Relaxed structures from a DFT study of gaseous Te(SH); name: (sulfanyl)tellurium

They can include metastable forms and fragments. An ion may have rearranged or come apart. Learned potentials proposed many of the starting structures.

The neutral form of Te(SH) (1 H, 1 S and 1 Te atoms, doublet), relaxed in ωB97X-D3(BJ):
3
pbc="F F F"
Te 1.01 0.222 -1.317
S -0.1 -0.632 0.536
H -0.91 0.409 0.78

The cation of Te(SH) (1 H, 1 S and 1 Te atoms, charge +1, triplet), relaxed in ωB97X-D3(BJ):
3
pbc="F F F"
Te 0.953 0.209 -1.297
S -0.074 -0.64 0.566
H -0.879 0.431 0.731

The anion of Te(SH) (1 H, 1 S and 1 Te atoms, charge -1, singlet), relaxed in ωB97X-D3(BJ):
3
pbc="F F F"
Te 1.028 0.308 -1.381
S -0.097 -0.66 0.554
H -0.931 0.352 0.827
